Relaxed surfaces of Fe3Si (Fm-3m)

Miller indices refer to the conventional cell with roughly a = 5.6 Å. A slab's termination, or an adsorbate's site, needn't be the most stable one. Unless it was free, the lattice is the bulk crystal's, which may come from another functional.

A (110) slab (12 Fe and 4 Si atoms, net moment 24.9 μB), relaxed in RPBE:
16
Lattice="3.9932 0 0 0 5.6472 0 0 0 20.1298" pbc="T T F"
Fe 0 0 7.018
Si 0 2.824 7.034
Fe 1.997 1.458 7.07
Fe 1.997 4.189 7.07
Fe 0 1.396 9.025
Fe 0 4.251 9.025
Si 1.997 0 9.085
Fe 1.997 2.824 9.094
Fe 0 0 11.036
Si 0 2.824 11.045
Fe 1.997 1.427 11.104
Fe 1.997 4.22 11.104
Si 1.997 0 13.096
Fe 0 1.366 13.06
Fe 1.997 2.824 13.112
Fe 0 4.282 13.06

A (110) slab with H added as an adsorbate (24 Fe, 1 H and 8 Si atoms, net moment 50 μB), relaxed in RPBE with the first 16 atoms held:
33
Lattice="3.9932 5.6472 0 -3.9932 5.6472 0 0 0 20.1298" pbc="T T F"
Fe 0 0 5.768
Si 0 2.824 5.784
Fe -1.997 4.189 5.82
Fe 1.997 4.189 5.82
Fe 0 5.647 5.768
Fe -1.997 7.105 5.82
Fe 1.997 7.105 5.82
Si 0 8.471 5.784
Fe 0 1.396 7.775
Fe -1.997 2.824 7.843
Fe 1.997 2.824 7.843
Fe 0 4.251 7.775
Si -1.997 5.647 7.835
Si 1.997 5.647 7.835
Fe 0 7.044 7.775
Fe 0 9.898 7.775
Fe 0 0.002 9.796
Si 0 2.824 9.795
Fe 0 5.645 9.796
Si 0 8.47 9.797
Fe -1.999 4.218 9.855
Fe 1.999 4.218 9.855
Fe -1.995 7.077 9.855
Fe 1.995 7.077 9.855
Fe 0 1.332 11.829
Fe 0 4.317 11.83
Si -1.997 5.647 11.84
Si 1.997 5.647 11.84
Fe 0 7.029 11.805
Fe 0 9.911 11.805
Fe -1.974 2.824 11.886
Fe 1.974 2.824 11.886
H 0 2.824 12.777

A (110) slab with H added as an adsorbate (24 Fe, 1 H and 8 Si atoms, net moment 50.1 μB), relaxed in RPBE with the first 16 atoms held:
33
Lattice="3.9932 5.6472 0 -3.9932 5.6472 0 0 0 20.1298" pbc="T T F"
Fe 0 0 5.768
Si 0 2.824 5.784
Fe -1.997 4.189 5.82
Fe 1.997 4.189 5.82
Fe 0 5.647 5.768
Fe -1.997 7.105 5.82
Fe 1.997 7.105 5.82
Si 0 8.471 5.784
Fe 0 1.396 7.775
Fe -1.997 2.824 7.843
Fe 1.997 2.824 7.843
Fe 0 4.251 7.775
Si -1.997 5.647 7.835
Si 1.997 5.647 7.835
Fe 0 7.044 7.775
Fe 0 9.898 7.775
Fe -0.002 0.008 9.798
Si -0.003 2.824 9.791
Fe -2.001 4.22 9.85
Fe 1.998 4.218 9.847
Fe -0.002 5.64 9.798
Fe -1.995 7.076 9.847
Fe 1.992 7.075 9.85
Si -0.004 8.471 9.806
Fe -0.016 1.353 11.842
Fe -0.016 4.294 11.842
Si 1.984 5.642 11.834
Si -2.009 5.653 11.834
Fe -0.011 7.016 11.813
Fe -0.011 9.926 11.813
Fe 1.975 2.824 11.874
Fe 1.974 8.471 11.865
H 0.327 2.824 12.794

A (110) slab with CH3 added as an adsorbate (1 C, 24 Fe, 3 H and 8 Si atoms, net moment 49.9 μB), relaxed in RPBE with the first 16 atoms held:
36
Lattice="3.9932 5.6472 0 -3.9932 5.6472 0 0 0 20.1298" pbc="T T F"
Fe 0 0 5.768
Si 0 2.824 5.784
Fe -1.997 4.189 5.82
Fe 1.997 4.189 5.82
Fe 0 5.647 5.768
Fe -1.997 7.105 5.82
Fe 1.997 7.105 5.82
Si 0 8.471 5.784
Fe 0 1.396 7.775
Fe -1.997 2.824 7.843
Fe 1.997 2.824 7.843
Fe 0 4.251 7.775
Si -1.997 5.647 7.835
Si 1.997 5.647 7.835
Fe 0 7.044 7.775
Fe 0 9.898 7.775
Fe 0.011 0.024 9.809
Si 0.007 2.824 9.817
Fe -1.997 4.218 9.838
Fe 2.014 4.22 9.834
Fe 0.011 5.622 9.809
Fe -1.98 7.075 9.833
Fe 1.996 7.077 9.837
Si 0.02 8.471 9.808
Si 2.034 5.633 11.807
Si -1.958 5.66 11.806
Fe 0.048 6.997 11.815
Fe -1.911 8.47 11.815
Fe 0.046 9.945 11.815
Fe 0.033 1.386 11.875
Fe -1.954 2.823 11.874
Fe 0.033 4.259 11.873
C -0.497 2.823 13.533
H 0.051 1.94 13.938
H 0.052 3.706 13.937
H -1.478 2.824 14.053

A (110) slab (24 Fe and 8 Si atoms, net moment 50.6 μB), relaxed in RPBE with the first 16 atoms held:
32
Lattice="3.9932 5.6472 0 -3.9932 5.6472 0 0 0 20.1298" pbc="T T F"
Fe 0 0 5.768
Si 0 2.824 5.784
Fe -1.997 4.189 5.82
Fe 1.997 4.189 5.82
Fe 0 5.647 5.768
Fe -1.997 7.105 5.82
Fe 1.997 7.105 5.82
Si 0 8.471 5.784
Fe 0 1.396 7.775
Fe -1.997 2.824 7.843
Fe 1.997 2.824 7.843
Fe 0 4.251 7.775
Si -1.997 5.647 7.835
Si 1.997 5.647 7.835
Fe 0 7.044 7.775
Fe 0 9.898 7.775
Si 0.005 2.824 9.797
Fe -3.988 5.649 9.789
Fe 0.005 5.645 9.789
Si 0.006 8.471 9.801
Fe -1.991 4.22 9.856
Fe 2.004 4.22 9.855
Fe -1.99 7.074 9.854
Fe 2.001 7.074 9.856
Fe 0.013 1.368 11.818
Fe 0.013 4.277 11.816
Si -1.981 5.65 11.85
Fe 0.018 7.01 11.818
Fe 0.016 9.931 11.819
Fe -1.985 2.823 11.864
Si 2.011 5.644 11.851
Fe -1.98 8.47 11.859
